Relaxed point defects in Cu2SiTe3 (Pnma)

Each is one defect in a periodic cell, named by the atoms that it adds and removes. Nearby atoms may have rearranged, and its site needn't be the most stable one. Unless it was free, the lattice is the bulk crystal's, which may come from another functional.

One Te vacancy (Cu16Si8Te23, charge -2), relaxed in r2SCAN:
47
Lattice="-6.9438 0 7.2848 6.9438 0 7.2848 0 12.6999 0" pbc="T T T"
Cu -2.289 1.189 2.851
Cu -2.265 5.168 2.86
Si -1.206 9.534 2.971
Te 1.46 9.538 3.026
Te 1.974 1.245 3.235
Te 2.006 5.121 3.224
Te -1.323 3.169 4.148
Te -1.966 7.444 4.145
Te -1.967 11.622 4.149
Cu 2.376 7.456 4.22
Cu 2.406 11.61 4.231
Si 1.417 3.19 4.967
Si -2.233 3.171 6.489
Si 4.287 3.198 6.473
Cu -1.051 7.543 6.531
Cu -1.072 11.509 6.546
Cu 5.849 7.453 6.599
Cu 5.854 11.606 6.585
Te -4.87 3.174 6.673
Te 1.529 7.449 6.676
Te 1.521 11.592 6.669
Te -5.444 7.392 6.762
Te -5.433 11.673 6.763
Te 5.458 1.189 7.727
Te 5.494 5.166 7.742
Te -1.577 5.268 7.741
Te -1.61 1.075 7.759
Te -2.03 9.52 7.849
Te 4.93 9.535 7.816
Si -4.696 9.532 7.859
Si 2.27 9.524 7.904
Cu -5.873 1.281 8.097
Cu -5.847 5.076 8.101
Cu 0.837 0.791 8.241
Cu 0.882 5.478 8.189
Cu -2.435 1.24 10.175
Cu -2.403 5.162 10.161
Te 2.097 5.2 10.325
Si -1.23 9.533 10.312
Te 1.432 9.511 10.35
Te 2.072 1.122 10.352
Te -1.942 11.654 11.444
Te -1.368 3.194 11.457
Si 1.203 3.171 11.53
Te -1.971 7.434 11.463
Cu 2.377 7.467 11.623
Cu 2.373 11.545 11.623

One Te vacancy (Cu16Si8Te23, charge -1, atomic moments summing to 0.7 μB), loosely relaxed in r2SCAN:
47
Lattice="-6.9438 0 7.2848 6.9438 0 7.2848 0 12.6999 0" pbc="T T T"
Cu -2.313 1.191 2.888
Cu -2.278 5.172 2.882
Si -1.199 9.534 2.987
Te 1.465 9.543 3.043
Te 1.988 5.177 3.125
Te 1.964 1.202 3.161
Te -1.295 3.173 4.149
Te -1.961 7.441 4.164
Cu 2.395 7.466 4.233
Te -1.968 11.617 4.168
Cu 2.428 11.605 4.247
Si 1.425 3.201 4.73
Si -2.219 3.177 6.521
Si 4.294 3.184 6.517
Cu -1.061 7.538 6.559
Cu 5.851 7.461 6.603
Cu -1.054 11.509 6.559
Cu 5.856 11.6 6.586
Te -4.865 3.156 6.677
Te -5.446 7.41 6.747
Te 1.524 7.449 6.669
Te 1.536 11.601 6.669
Te -5.435 11.651 6.751
Te -1.591 1.071 7.766
Te 5.427 1.157 7.766
Te 5.458 5.18 7.758
Te -1.57 5.272 7.773
Te 4.942 9.537 7.828
Si -4.692 9.529 7.88
Te -2.029 9.525 7.857
Si 2.284 9.521 7.889
Cu -5.901 1.238 8.037
Cu -5.877 5.099 8.006
Cu 0.852 0.785 8.247
Cu 0.872 5.549 8.249
Cu -2.434 1.216 10.177
Cu -2.405 5.153 10.195
Si -1.226 9.528 10.311
Te 1.434 9.521 10.327
Te 2.056 1.107 10.378
Te 2.089 5.223 10.371
Te -1.928 11.648 11.45
Te -1.394 3.171 11.475
Si 1.187 3.17 11.541
Te -1.958 7.425 11.469
Cu 2.392 7.517 11.624
Cu 2.383 11.517 11.628

One Cu vacancy (Cu15Si8Te24, charge -1), relaxed in r2SCAN:
47
Lattice="-6.9438 0 7.2848 6.9438 0 7.2848 0 12.6999 0" pbc="T T T"
Cu -2.369 1.185 2.887
Cu -2.378 5.164 2.94
Te 1.9 1.105 3.005
Si -1.234 9.54 3.003
Te 1.426 9.54 3.047
Te 1.988 5.239 3.085
Te -1.406 3.167 4.231
Te -1.996 7.452 4.192
Te -2.011 11.618 4.189
Si 1.26 3.13 4.272
Cu 2.368 7.53 4.324
Cu 2.381 11.61 4.316
Si -2.279 3.181 6.643
Cu -1.099 7.539 6.592
Cu 5.843 7.546 6.596
Cu -1.101 11.525 6.585
Cu 5.946 11.615 6.61
Te -4.897 3 6.702
Te 2.055 3.184 6.703
Si 4.711 3.158 6.664
Te -5.467 7.364 6.725
Te 1.479 7.449 6.728
Te 1.482 11.626 6.707
Te -5.375 11.627 6.829
Te -1.485 1.105 7.845
Te 5.58 1.172 7.831
Te -1.498 5.264 7.833
Te 5.482 5.261 7.834
Te 4.903 9.586 7.845
Cu -5.823 5.047 7.948
Si -4.735 9.476 7.871
Te -2.073 9.527 7.879
Si 2.234 9.547 7.9
Cu 1.092 1.188 7.981
Cu 1.076 5.17 7.976
Cu -2.474 1.183 10.219
Cu -2.378 5.166 10.233
Si -1.257 9.543 10.315
Te 1.397 9.536 10.339
Te 1.994 1.081 10.366
Te 1.989 5.255 10.363
Te -1.42 3.159 11.502
Te -1.998 7.447 11.484
Te -1.968 11.631 11.51
Si 1.25 3.169 11.571
Cu 2.37 7.534 11.619
Cu 2.331 11.514 11.683

One Si vacancy (Cu16Si7Te24, charge -4), relaxed in r2SCAN:
47
Lattice="-6.9438 0 7.2848 6.9438 0 7.2848 0 12.6999 0" pbc="T T T"
Cu -2.438 1.391 3.018
Cu -2.435 4.969 3.021
Si -1.234 9.531 3.019
Te 1.414 9.535 3.038
Te 1.877 1.216 3.176
Te 1.935 5.113 3.167
Te -1.943 7.403 4.172
Cu 2.288 7.408 4.159
Cu 2.342 11.636 4.178
Te -1.938 11.659 4.171
Te -1.198 3.18 4.326
Te 2.091 3.176 6.543
Si -2.27 3.184 6.554
Cu 5.805 7.449 6.566
Cu -1.083 7.508 6.605
Cu -1.072 11.577 6.599
Cu 5.821 11.602 6.574
Te 1.518 7.403 6.665
Te -5.466 7.453 6.652
Te -5.448 11.595 6.674
Te 1.539 11.66 6.666
Te -4.924 3.173 6.787
Si 4.571 3.174 6.769
Si 2.221 9.528 7.817
Te 4.902 9.53 7.846
Te -1.471 1.148 7.857
Te 5.489 1.122 7.924
Te -1.459 5.219 7.855
Te 5.508 5.226 7.924
Si -4.705 9.52 7.883
Te -2.019 9.54 7.9
Cu 1.109 1.299 7.964
Cu 1.117 5.061 7.96
Cu -5.773 1.083 8.064
Cu -5.76 5.28 8.063
Cu -2.563 1.254 10.176
Cu -2.495 5.074 10.208
Te 1.458 9.528 10.279
Te 1.957 1.1 10.389
Te 1.96 5.246 10.389
Si -1.206 9.519 10.379
Te -1.984 11.651 11.444
Te -2.042 7.405 11.451
Te -1.443 3.149 11.589
Si 1.194 3.171 11.64
Cu 2.433 7.541 11.565
Cu 2.429 11.508 11.585

One Si vacancy (Cu16Si7Te24, charge -2, atomic moments summing to 1.4 μB), loosely relaxed in r2SCAN:
47
Lattice="-6.9438 0 7.2848 6.9438 0 7.2848 0 12.6999 0" pbc="T T T"
Cu -2.415 1.376 3.015
Cu -2.396 4.977 3.022
Te 1.391 9.519 3.049
Te 1.998 1.148 3.092
Te 2.014 5.173 3.102
Si -1.274 9.524 3.052
Te -1.994 7.394 4.188
Cu 2.3 7.427 4.247
Cu 2.297 11.606 4.245
Te -1.98 11.661 4.181
Te -1.199 3.166 4.332
Te 2.111 3.186 6.443
Si -2.244 3.177 6.576
Cu -1.108 7.514 6.598
Cu 5.834 7.48 6.61
Cu -1.106 11.556 6.59
Cu 5.789 11.579 6.616
Te -4.889 3.148 6.729
Si 4.608 3.181 6.723
Te -5.463 7.425 6.716
Te 1.484 7.399 6.711
Te -5.496 11.595 6.699
Te 1.486 11.652 6.71
Te -1.44 1.131 7.843
Te -1.434 5.229 7.845
Si 2.209 9.525 7.846
Te 5.471 1.127 7.911
Cu 1.146 1.355 7.922
Cu 1.143 5.011 7.928
Te 5.494 5.23 7.91
Si -4.715 9.52 7.896
Te -2.049 9.538 7.896
Te 4.878 9.522 7.878
Cu -5.813 1.11 8.023
Cu -5.796 5.179 8.023
Cu -2.44 1.257 10.187
Cu -2.43 5.163 10.194
Te 1.413 9.526 10.309
Te 1.981 1.114 10.355
Te 1.997 5.235 10.353
Si -1.26 9.543 10.367
Te -2.027 7.439 11.498
Te -2.025 11.658 11.488
Te -1.408 3.197 11.555
Si 1.213 3.176 11.588
Cu 2.373 7.526 11.599
Cu 2.38 11.527 11.596

One Si vacancy (Cu16Si7Te24, charge -3, atomic moments summing to 0.7 μB), loosely relaxed in r2SCAN:
47
Lattice="-6.9438 0 7.2848 6.9438 0 7.2848 0 12.6999 0" pbc="T T T"
Cu -2.435 1.373 3.002
Cu -2.429 4.973 3.005
Si -1.258 9.52 3.041
Te 1.983 1.137 3.092
Te 1.959 5.169 3.12
Te 1.399 9.524 3.052
Te -1.97 7.393 4.181
Cu 2.305 7.436 4.237
Te -1.963 11.654 4.173
Te -1.22 3.168 4.316
Cu 2.32 11.604 4.259
Te 2.115 3.164 6.481
Si -2.255 3.182 6.562
Cu -1.097 7.488 6.603
Cu 5.828 7.458 6.599
Cu -1.089 11.564 6.591
Cu 5.801 11.58 6.595
Te -4.906 3.182 6.743
Si 4.593 3.172 6.74
Te 1.496 7.387 6.711
Te -5.462 7.463 6.675
Te -5.478 11.596 6.689
Te 1.508 11.67 6.724
Te -1.463 1.138 7.842
Si 2.217 9.523 7.832
Te 5.477 1.119 7.903
Cu 1.124 4.988 7.943
Te -1.448 5.214 7.865
Te 5.503 5.22 7.91
Si -4.705 9.529 7.894
Te -2.031 9.532 7.885
Te 4.892 9.519 7.863
Cu -5.797 1.114 8.023
Cu 1.111 1.363 7.962
Cu -5.773 5.254 8.032
Cu -2.457 1.271 10.195
Cu -2.47 5.152 10.221
Te 1.429 9.523 10.291
Te 1.961 1.102 10.378
Te 1.974 5.236 10.363
Si -1.24 9.536 10.357
Te -2.034 7.439 11.487
Te -2.007 11.656 11.467
Te -1.415 3.197 11.574
Si 1.21 3.174 11.607
Cu 2.401 7.531 11.577
Cu 2.403 11.512 11.593

One Si vacancy (Cu16Si7Te24, charge -1, atomic moments summing to 0.7 μB), loosely relaxed in r2SCAN:
47
Lattice="-6.9438 0 7.2848 6.9438 0 7.2848 0 12.6999 0" pbc="T T T"
Cu -2.387 1.375 3.034
Cu -2.372 4.986 3.029
Te 1.393 9.513 3.045
Te 2.02 1.147 3.082
Te 2.024 5.149 3.117
Si -1.276 9.526 3.061
Te -2.004 7.393 4.189
Cu 2.29 7.414 4.238
Cu 2.287 11.604 4.236
Te -1.993 11.662 4.19
Te -1.193 3.174 4.347
Te 2.086 3.189 6.424
Si -2.257 3.182 6.59
Cu -1.116 7.519 6.598
Cu 5.833 7.481 6.613
Cu -1.105 11.55 6.594
Cu 5.776 11.587 6.633
Te -4.897 3.148 6.726
Si 4.604 3.186 6.713
Te -5.468 7.412 6.728
Te 1.471 7.407 6.702
Te -5.511 11.599 6.694
Te 1.479 11.652 6.704
Te -1.433 1.127 7.837
Te -1.425 5.236 7.846
Si 2.218 9.526 7.848
Te 5.466 1.135 7.918
Cu 1.151 1.343 7.918
Cu 1.159 5.03 7.912
Te 5.496 5.232 7.909
Si -4.711 9.521 7.887
Te -2.047 9.541 7.901
Te 4.883 9.521 7.885
Cu -5.822 1.115 8.014
Cu -5.804 5.162 8.031
Cu -2.419 1.242 10.19
Cu -2.428 5.17 10.193
Te 2.007 1.121 10.342
Te 2.018 5.234 10.34
Te 1.411 9.522 10.314
Si -1.262 9.542 10.376
Te -1.41 3.198 11.542
Te -2.035 7.437 11.506
Te -2.032 11.654 11.503
Si 1.211 3.177 11.567
Cu 2.364 7.521 11.602
Cu 2.363 11.536 11.588

One interstitial Te atom (Cu16Si8Te25, charge -2), loosely relaxed in r2SCAN:
49
Lattice="-6.9438 0 7.2848 6.9438 0 7.2848 0 12.6999 0" pbc="T T T"
Si -1.151 9.529 2.833
Te 2.171 5.144 2.996
Te 2.111 0.979 3.051
Cu -2.334 1.192 3.138
Cu -2.218 4.969 3.076
Te 1.482 9.519 3.079
Te -1.948 7.477 3.996
Te -1.915 11.516 4.165
Si 1.419 3.056 4.255
Cu 2.321 7.398 4.269
Te -1.196 3.086 4.427
Cu 2.447 11.505 4.409
Cu -0.931 7.853 6.277
Cu 5.551 7.24 6.512
Cu -0.966 11.413 6.508
Te 2.286 3.114 6.647
Cu 5.976 11.429 6.604
Si 4.86 2.909 6.727
Te -5.747 7.489 6.738
Te -5.343 11.57 6.679
Te 1.581 7.374 6.757
Te 1.565 11.686 6.789
Te -4.86 2.96 6.865
Te -2.676 5.871 6.929
Si -1.925 3.365 6.955
Te 4.882 9.417 7.716
Te -1.565 0.891 7.757
Si 2.242 9.537 7.834
Te 5.453 5.074 7.916
Si -4.734 9.478 7.901
Te -2.057 9.561 7.898
Te 5.423 0.859 8.03
Cu -5.916 1.004 8.043
Cu -5.87 5.074 7.954
Cu -0.4 6.356 8.01
Cu 0.953 1.38 8.107
Te -0.203 4.006 8.723
Cu -2.29 5.497 9.502
Cu -2.238 1.086 10.219
Te 1.453 9.429 10.292
Si -1.187 9.501 10.307
Te 2.05 1.065 10.435
Te 2.204 5.157 10.689
Te -2.01 7.335 11.328
Cu 2.443 11.429 11.548
Te -1.908 11.564 11.527
Te -1.307 3.072 11.635
Si 1.31 3.075 11.786
Cu 2.417 7.514 11.764

One interstitial Te atom (Cu16Si8Te25, charge -1, atomic moments summing to 0.7 μB), relaxed in r2SCAN:
49
Lattice="-6.9438 0 7.2848 6.9438 0 7.2848 0 12.6999 0" pbc="T T T"
Si -1.183 9.533 2.855
Cu -2.175 4.976 3.036
Te 2.134 5.139 3.016
Te 1.449 9.501 3.047
Te 2.108 0.982 3.076
Cu -2.367 1.194 3.106
Te -1.947 7.455 3.997
Te -1.928 11.533 4.171
Si 1.413 3.057 4.283
Cu 2.31 7.41 4.267
Te -1.215 3.083 4.408
Cu 2.439 11.464 4.39
Cu -1 7.835 6.298
Cu 5.604 7.256 6.54
Cu -0.974 11.42 6.517
Cu 5.968 11.433 6.606
Si 4.868 2.921 6.725
Te 2.29 3.158 6.67
Te -5.689 7.476 6.681
Te -5.358 11.567 6.676
Te -4.837 2.931 6.84
Te 1.544 7.417 6.752
Te 1.562 11.693 6.769
Si -1.986 3.302 6.9
Te -2.681 5.863 7.089
Te 4.888 9.423 7.731
Te -1.55 0.892 7.779
Cu -5.785 5.072 7.904
Te 5.527 5.068 7.898
Si -4.732 9.477 7.882
Te -2.069 9.579 7.907
Si 2.244 9.564 7.856
Te 5.443 0.872 8.019
Cu -5.89 1.001 8.061
Cu 0.981 1.366 8.065
Cu -0.402 6.449 8.096
Te -0.239 4.065 8.639
Cu -2.266 5.468 9.641
Cu -2.246 1.09 10.231
Te 1.456 9.425 10.305
Si -1.189 9.505 10.313
Te 2.023 1.048 10.407
Te 2.235 5.102 10.625
Te -2.021 7.362 11.377
Cu 2.436 11.433 11.549
Te -1.922 11.561 11.531
Te -1.31 3.08 11.63
Cu 2.426 7.453 11.682
Si 1.311 3.056 11.756

One interstitial Cu atom (Cu17Si8Te24, charge +1), relaxed in r2SCAN:
49
Lattice="-6.9438 0 7.2848 6.9438 0 7.2848 0 12.6999 0" pbc="T T T"
Cu -2.402 1.175 2.938
Cu -2.38 5.152 2.954
Si -1.257 9.528 3.027
Te 1.993 1.099 3.097
Te 1.392 9.543 3.069
Te 1.951 5.32 3.18
Te -1.412 3.149 4.217
Te -1.98 7.425 4.195
Te -1.979 11.618 4.203
Si 1.242 3.163 4.293
Cu 2.377 11.527 4.34
Cu 2.437 7.619 4.388
Si -2.279 3.031 6.614
Cu -1.166 7.428 6.622
Cu -1.085 11.43 6.583
Cu 5.851 11.505 6.588
Te -4.902 3.19 6.71
Te 2.08 3.173 6.715
Si 4.729 3.167 6.651
Cu 5.768 7.425 6.665
Te -5.461 7.539 6.691
Te 1.426 7.487 6.724
Te 1.483 11.616 6.732
Te -5.466 11.694 6.729
Te -1.495 1.005 7.845
Te 5.43 1.071 7.832
Te -1.362 5.073 7.849
Te 5.562 5.187 7.897
Cu -3.356 6.628 7.878
Te -2.092 9.457 7.912
Si 2.228 9.546 7.927
Te 4.879 9.516 7.874
Si -4.734 9.641 7.938
Cu -5.9 1.234 8.023
Cu 1.083 1.184 7.984
Cu 1.264 5.25 7.974
Cu -5.685 5.272 8.018
Cu -2.38 1.221 10.234
Cu -2.444 5.263 10.165
Si -1.234 9.555 10.342
Te 1.964 1.105 10.378
Te 2.003 5.287 10.392
Te 1.411 9.575 10.356
Te -1.427 3.229 11.493
Si 1.222 3.194 11.546
Te -1.953 7.454 11.52
Te -1.993 11.641 11.492
Cu 2.405 7.584 11.579
Cu 2.4 11.554 11.638

One interstitial Si atom (Cu16Si9Te24, charge +2), loosely relaxed in r2SCAN:
49
Lattice="-6.9438 0 7.2848 6.9438 0 7.2848 0 12.6999 0" pbc="T T T"
Cu -2.404 1.152 2.94
Cu -2.382 5.196 2.957
Si -1.25 9.523 3.016
Te 1.972 1.07 3.068
Te 1.978 5.274 3.068
Te 1.393 9.527 3.064
Te -1.451 3.165 4.182
Si 1.204 3.173 4.193
Te -1.973 7.435 4.227
Te -1.987 11.612 4.202
Cu 2.372 7.538 4.326
Cu 2.388 11.511 4.325
Te -4.944 3.173 6.643
Si -2.343 3.174 6.569
Te 2.116 3.169 6.633
Cu 5.84 7.539 6.594
Cu -1.01 7.611 6.579
Cu -1.044 11.432 6.556
Cu 5.843 11.513 6.585
Te -5.48 7.438 6.732
Te 1.519 7.422 6.728
Te -5.47 11.614 6.738
Te 1.495 11.609 6.709
Si 4.771 3.185 6.778
Te -1.56 1.082 7.815
Te -1.561 5.269 7.812
Te 5.457 1.059 7.865
Te 5.475 5.298 7.883
Si -4.733 9.523 7.919
Te -2.08 9.518 7.884
Si 2.228 9.524 7.932
Te 4.87 9.528 7.872
Cu -5.859 1.189 7.975
Cu 1.094 1.188 7.988
Cu 1.069 5.122 8.008
Cu -5.845 5.17 7.968
Si 0.092 3.16 8.978
Cu -2.403 1.235 10.237
Cu -2.394 5.143 10.242
Si -1.277 9.526 10.317
Te 1.374 9.53 10.337
Te 1.973 1.008 10.409
Te 1.997 5.341 10.405
Si 1.154 3.181 11.461
Te -2.005 7.435 11.496
Te -1.987 11.63 11.484
Te -1.445 3.182 11.578
Cu 2.433 7.637 11.671
Cu 2.424 11.412 11.673

One interstitial Si atom (Cu16Si9Te24, charge +1, atomic moments summing to 0.6 μB), relaxed in r2SCAN:
49
Lattice="-6.9438 0 7.2848 6.9438 0 7.2848 0 12.6999 0" pbc="T T T"
Cu -2.364 1.124 2.958
Te 1.98 1.071 3.038
Cu -2.359 5.194 2.965
Te 1.988 5.284 3.039
Si -1.248 9.523 3.035
Te 1.4 9.537 3.062
Te -1.449 3.157 4.197
Si 1.221 3.178 4.164
Te -2.004 11.59 4.244
Te -1.971 7.439 4.251
Cu 2.375 7.537 4.313
Cu 2.388 11.531 4.319
Te -4.948 3.174 6.584
Si -2.349 3.172 6.586
Te 2.08 3.191 6.628
Cu 5.84 7.542 6.594
Cu -1.006 7.618 6.607
Cu -1.058 11.426 6.601
Cu 5.849 11.508 6.586
Te -5.48 7.443 6.722
Te 1.527 7.422 6.718
Te -5.466 11.606 6.717
Te 1.488 11.613 6.703
Si 4.72 3.176 6.809
Te -1.572 1.075 7.828
Te -1.593 5.285 7.823
Te 5.478 1.052 7.884
Cu -5.833 1.193 7.941
Cu -5.834 5.158 7.946
Te 5.484 5.293 7.893
Si -4.742 9.523 7.911
Te -2.088 9.511 7.916
Si 2.228 9.526 7.906
Te 4.877 9.531 7.885
Cu 1.088 1.192 7.995
Cu 1.04 5.157 8.034
Si 0.169 3.163 9.004
Cu -2.396 1.253 10.245
Cu -2.39 5.117 10.247
Si -1.282 9.524 10.343
Te 1.368 9.517 10.311
Te 2.016 1.001 10.384
Te 2.027 5.355 10.392
Si 1.086 3.179 11.355
Te -2 7.418 11.496
Te -1.981 11.643 11.487
Te -1.48 3.18 11.649
Cu 2.391 11.409 11.641
Cu 2.426 7.637 11.662

Te in place of one Cu atom (Cu15Si8Te25, charge +1), loosely relaxed in r2SCAN:
48
Lattice="-6.9438 0 7.2848 6.9438 0 7.2848 0 12.6999 0" pbc="T T T"
Te 0.15 1.202 1.712
Cu -2.236 1.186 2.778
Cu -2.316 5.168 2.889
Te 2.005 5.261 3.028
Si -1.218 9.506 2.977
Te 1.418 9.537 2.992
Te 2.35 1.11 3.667
Te -2.015 11.584 4.148
Te -1.378 3.191 4.199
Te -1.984 7.431 4.176
Si 1.255 3.254 4.335
Cu 2.419 7.544 4.261
Cu 2.496 11.316 4.489
Si 4.579 3.26 6.519
Cu -1.037 7.579 6.53
Cu 6.036 11.415 6.512
Cu -1.159 11.57 6.528
Cu 5.842 7.528 6.585
Te -4.844 3.036 6.687
Si -2.251 3.236 6.657
Te -5.477 7.37 6.707
Te 1.523 7.493 6.673
Te -5.336 11.655 6.731
Te 1.958 3.418 6.787
Te 1.415 11.604 6.773
Te 4.706 0.883 7.398
Te -1.417 1.143 7.783
Te 5.535 5.205 7.8
Te -1.544 5.351 7.809
Si -4.724 9.501 7.82
Te -2.074 9.527 7.79
Te 4.887 9.537 7.834
Cu -5.774 5.075 7.906
Si 2.228 9.548 7.932
Cu 1.18 1.278 7.972
Cu 0.997 5.377 8.045
Cu -2.106 1.094 10.209
Cu -2.376 5.168 10.219
Si -1.213 9.443 10.202
Te 2.062 5.299 10.341
Te 2.086 1.131 10.363
Te 1.417 9.501 10.365
Te -1.317 3.208 11.443
Te -1.913 11.51 11.437
Te -1.969 7.406 11.459
Si 1.331 3.238 11.555
Cu 2.387 7.517 11.631
Cu 2.366 11.513 11.602

Cu in place of one Te atom (Cu17Si8Te23, charge +1), relaxed in r2SCAN:
48
Lattice="-6.9438 0 7.2848 6.9438 0 7.2848 0 12.6999 0" pbc="T T T"
Cu 2.335 1.093 3.016
Cu -2.438 1.189 3.007
Cu -2.321 5.082 3.001
Si -1.328 9.51 3.037
Te 1.343 9.51 3.02
Te 1.977 5.204 3.074
Si 1.423 2.925 4.063
Te -2.046 7.415 4.216
Te -2.058 11.599 4.212
Te -1.289 3.092 4.254
Cu 2.351 7.532 4.332
Cu 2.424 11.427 4.277
Te 2.064 3.115 6.605
Cu -1.108 7.539 6.589
Cu 5.77 7.541 6.62
Cu -1.121 11.515 6.568
Te 1.441 11.664 6.647
Te -4.839 3.226 6.721
Si -2.184 3.197 6.654
Si 4.707 3.178 6.716
Te 1.461 7.439 6.731
Te -5.534 7.457 6.661
Cu 5.84 11.608 6.699
Te -5.472 11.639 6.79
Te -1.59 1.064 7.848
Cu 1.126 5.093 7.945
Te -1.432 5.267 7.852
Te 5.451 5.272 7.877
Si -4.741 9.492 7.885
Te -2.091 9.542 7.86
Si 2.179 9.568 7.861
Te 4.827 9.564 7.875
Te 5.569 1.147 7.974
Cu -5.729 1.213 7.978
Cu 1.022 1.192 7.963
Cu -5.846 5.225 7.971
Cu -2.416 5.253 10.194
Cu -2.06 1.141 10.299
Te 2.055 5.215 10.33
Si -1.293 9.568 10.286
Te 1.352 9.576 10.318
Te 1.939 1.088 10.351
Te -2.032 7.497 11.499
Cu 2.317 7.535 11.55
Si 1.234 3.176 11.555
Te -1.423 3.281 11.551
Cu 2.292 11.553 11.646
Te -2.023 11.674 11.568

Cu in place of one Te atom (Cu17Si8Te23, charge -1), relaxed in r2SCAN:
48
Lattice="-6.9438 0 7.2848 6.9438 0 7.2848 0 12.6999 0" pbc="T T T"
Cu -2.304 1.094 2.896
Cu -2.283 5.207 2.929
Si -1.218 9.515 2.972
Te 1.445 9.501 2.986
Te 2.003 1.162 3.183
Te 2.02 5.114 3.174
Te -1.417 3.139 4.147
Cu 2.349 7.446 4.235
Te -1.988 7.453 4.193
Te -1.999 11.573 4.194
Cu 2.381 11.531 4.253
Si 1.19 3.142 4.647
Si -2.246 3.155 6.545
Cu 5.872 7.447 6.56
Cu -1.074 7.527 6.585
Cu -1.086 11.516 6.586
Cu 5.86 11.519 6.57
Te -4.867 3.139 6.661
Cu 2.182 3.189 6.673
Te -5.43 7.372 6.705
Te 1.505 7.41 6.668
Te -5.436 11.63 6.7
Te 1.5 11.617 6.666
Si 4.473 3.172 6.783
Te -1.511 1.1 7.804
Te 5.549 1.084 7.826
Te -1.512 5.226 7.788
Si -4.691 9.506 7.823
Te 4.918 9.486 7.819
Cu 1.029 1.198 7.938
Te 5.572 5.219 7.86
Te -2.035 9.516 7.867
Si 2.261 9.511 7.863
Cu -5.786 1.188 8.046
Cu -5.772 5.091 8.039
Cu 1.02 5.16 7.973
Te 2.044 1.14 10.248
Cu -2.378 1.253 10.232
Cu -2.362 5.074 10.221
Te 2.075 5.164 10.254
Si -1.236 9.505 10.312
Te 1.427 9.495 10.307
Te -1.967 11.617 11.45
Si 1.203 3.156 11.513
Te -1.995 7.403 11.453
Cu 2.336 11.554 11.55
Te -1.41 3.163 11.624
Cu 2.359 7.444 11.559

Cu in place of one Te atom (Cu17Si8Te23, charge -3), loosely relaxed in r2SCAN:
48
Lattice="-6.9438 0 7.2848 6.9438 0 7.2848 0 12.6999 0" pbc="T T T"
Cu -2.204 4.877 3.018
Si -1.243 9.511 3.04
Te 1.437 9.597 3
Cu -2.143 1.222 3.088
Te 1.954 5.422 3.051
Cu 0.762 1.292 3.359
Si 2.223 3.032 3.934
Cu 2.206 11.933 3.905
Te -1.989 7.381 4.161
Cu 2.377 7.653 4.342
Te -2.055 11.556 4.272
Te -1.03 3.065 4.461
Te 1.461 11.799 6.458
Te 2.093 3.143 6.636
Te -5.441 7.4 6.638
Cu -1.101 7.449 6.575
Cu 5.795 11.607 6.555
Si -2.173 3.06 6.724
Si 4.682 3.119 6.708
Te 1.486 7.448 6.725
Cu 5.853 7.533 6.657
Te -5.468 11.578 6.701
Cu -1.12 11.591 6.693
Te -4.783 3.052 6.798
Si -4.689 9.475 7.849
Si 2.155 9.666 7.775
Cu -5.756 5.131 7.925
Te -1.387 5.191 7.886
Te 5.552 5.195 7.868
Te -2.012 9.479 7.913
Te 4.883 9.581 7.888
Te 5.681 1.105 7.966
Cu 1.053 1.18 8.049
Cu 1.171 5.1 8.048
Te -1.64 1.046 8.155
Cu -5.56 0.992 8.27
Cu -3.752 1.184 10.036
Cu -2.416 5.193 10.2
Te 1.357 9.583 10.293
Te 2.139 1.194 10.379
Te 2.175 5.114 10.425
Si -1.282 9.54 10.413
Te -2.082 11.701 11.421
Te -1.868 2.956 11.457
Te -2.012 7.423 11.546
Cu 2.354 7.506 11.488
Cu 2.287 11.6 11.559
Si 1.066 3.146 11.717

Cu in place of one Te atom (Cu17Si8Te23, charge -2, atomic moments summing to 0.6 μB), loosely relaxed in r2SCAN:
48
Lattice="-6.9438 0 7.2848 6.9438 0 7.2848 0 12.6999 0" pbc="T T T"
Cu -2.242 4.878 2.999
Si -1.257 9.511 3.048
Te 1.417 9.592 3.013
Cu -2.149 1.236 3.08
Te 1.939 5.361 3.062
Cu 0.763 1.3 3.342
Cu 2.225 11.915 3.936
Si 2.301 2.987 3.967
Te -1.989 7.367 4.158
Cu 2.376 7.624 4.347
Te -2.029 11.584 4.271
Te -1.044 3.09 4.443
Te 1.454 11.754 6.53
Te 2.115 3.132 6.64
Te -5.473 7.419 6.627
Cu -1.112 7.44 6.579
Cu 5.818 7.538 6.639
Cu 5.782 11.61 6.553
Si -2.174 3.065 6.708
Si 4.707 3.123 6.722
Te 1.482 7.452 6.74
Te -5.482 11.573 6.698
Cu -1.142 11.589 6.702
Te -4.79 3.076 6.803
Si 2.173 9.639 7.797
Cu -5.773 5.159 7.924
Te -1.384 5.181 7.885
Te 5.532 5.211 7.865
Si -4.71 9.474 7.852
Te -2.04 9.477 7.895
Te 4.864 9.59 7.879
Te 5.689 1.106 7.968
Cu 1.179 5.094 8.043
Te -1.648 1.051 8.139
Cu 1.051 1.182 8.052
Cu -5.54 0.992 8.247
Cu -3.729 1.161 10.036
Cu -2.421 5.175 10.21
Te 1.372 9.599 10.277
Te 2.128 1.2 10.381
Te 2.144 5.137 10.427
Si -1.3 9.552 10.371
Te -2.074 11.714 11.411
Te -1.762 2.96 11.476
Te -2.006 7.43 11.52
Cu 2.36 7.53 11.488
Cu 2.302 11.613 11.562
Si 1.091 3.156 11.713
